Relaxed point defects in BaPd5 (P6/mmm)

Each is one defect in a periodic cell, named by the atoms that it adds and removes. Nearby atoms may have rearranged, and its site needn't be the most stable one. Unless it was free, the lattice is the bulk crystal's, which may come from another functional.

One Ba vacancy (Ba8Pd45), relaxed in r2SCAN:
53
Lattice="-8.3198 -4.8034 0 8.3198 -4.8034 0 0 0 13.0611" pbc="T T T"
Pd 0 -6.781 0
Ba -2.773 -4.803 0
Ba 2.773 -4.803 0
Pd -5.872 -3.39 0
Pd 5.872 -3.39 0
Pd 0 -2.826 0
Pd -2.447 -1.413 0
Pd 2.447 -1.413 0
Pd 0 -4.803 2.042
Pd -4.16 -2.402 2.042
Pd 4.16 -2.402 2.042
Pd -1.401 -7.181 2.223
Pd 1.401 -7.181 2.223
Pd -5.518 -4.803 2.223
Pd 5.518 -4.803 2.223
Pd -1.401 -2.426 2.223
Pd 1.401 -2.426 2.223
Ba 0 0 4.234
Ba -2.773 -4.803 4.339
Ba 2.773 -4.803 4.339
Pd 0 -6.344 4.351
Pd 0 -3.263 4.351
Pd -5.494 -3.172 4.351
Pd 5.494 -3.172 4.351
Pd -2.826 -1.632 4.351
Pd 2.826 -1.632 4.351
Pd -1.378 -7.219 6.531
Pd 1.378 -7.219 6.531
Pd -5.563 -4.803 6.531
Pd 0 -4.803 6.531
Pd 5.563 -4.803 6.531
Pd -4.16 -2.402 6.531
Pd -1.378 -2.388 6.531
Pd 1.378 -2.388 6.531
Pd 4.16 -2.402 6.531
Pd 0 -6.344 8.71
Ba -2.773 -4.803 8.722
Ba 2.773 -4.803 8.722
Pd 0 -3.263 8.71
Pd -5.494 -3.172 8.71
Pd 5.494 -3.172 8.71
Pd -2.826 -1.632 8.71
Pd 2.826 -1.632 8.71
Ba 0 0 8.827
Pd -1.401 -7.181 10.838
Pd 1.401 -7.181 10.838
Pd -5.518 -4.803 10.838
Pd 5.518 -4.803 10.838
Pd -1.401 -2.426 10.838
Pd 1.401 -2.426 10.838
Pd 0 -4.803 11.019
Pd -4.16 -2.402 11.019
Pd 4.16 -2.402 11.019

One Pd vacancy (Ba9Pd44), relaxed in r2SCAN:
53
Lattice="-8.3198 -4.8034 0 8.3198 -4.8034 0 0 0 13.0611" pbc="T T T"
Ba 0 -9.44 0
Ba -2.628 -4.887 0
Ba 2.628 -4.887 0
Pd -5.436 -3.266 0
Pd 5.436 -3.266 0
Pd 0 -3.075 0
Pd -2.773 -1.601 0
Pd 2.773 -1.601 0
Pd -1.379 -7.201 2.134
Pd 1.379 -7.201 2.134
Pd 0 -4.812 2.134
Pd -5.536 -4.806 2.187
Pd 5.536 -4.806 2.187
Pd -4.152 -2.409 2.187
Pd -1.384 -2.391 2.187
Pd 1.384 -2.391 2.187
Pd 4.152 -2.409 2.187
Pd 0 -6.405 4.322
Pd -2.746 -7.99 4.354
Pd 2.746 -7.99 4.354
Ba -2.78 -4.799 4.352
Ba 2.78 -4.799 4.352
Pd 0 -3.233 4.354
Pd -2.773 -1.601 4.366
Pd 2.773 -1.601 4.366
Ba 0 -0.008 4.352
Pd -4.153 -7.207 6.531
Pd -1.375 -7.198 6.531
Pd 1.375 -7.198 6.531
Pd 4.153 -7.207 6.531
Pd -5.549 -4.797 6.531
Pd 0 -4.817 6.531
Pd 5.549 -4.797 6.531
Pd -1.382 -2.407 6.531
Pd 1.382 -2.407 6.531
Pd -2.746 -7.99 8.707
Pd 2.746 -7.99 8.707
Pd 0 -6.405 8.739
Ba -2.78 -4.799 8.709
Ba 2.78 -4.799 8.709
Pd 0 -3.233 8.707
Pd -2.773 -1.601 8.695
Pd 2.773 -1.601 8.695
Ba 0 -0.008 8.709
Pd -1.379 -7.201 10.927
Pd 1.379 -7.201 10.927
Pd -5.536 -4.806 10.874
Pd 0 -4.812 10.927
Pd 5.536 -4.806 10.874
Pd -4.152 -2.409 10.874
Pd -1.384 -2.391 10.874
Pd 1.384 -2.391 10.874
Pd 4.152 -2.409 10.874
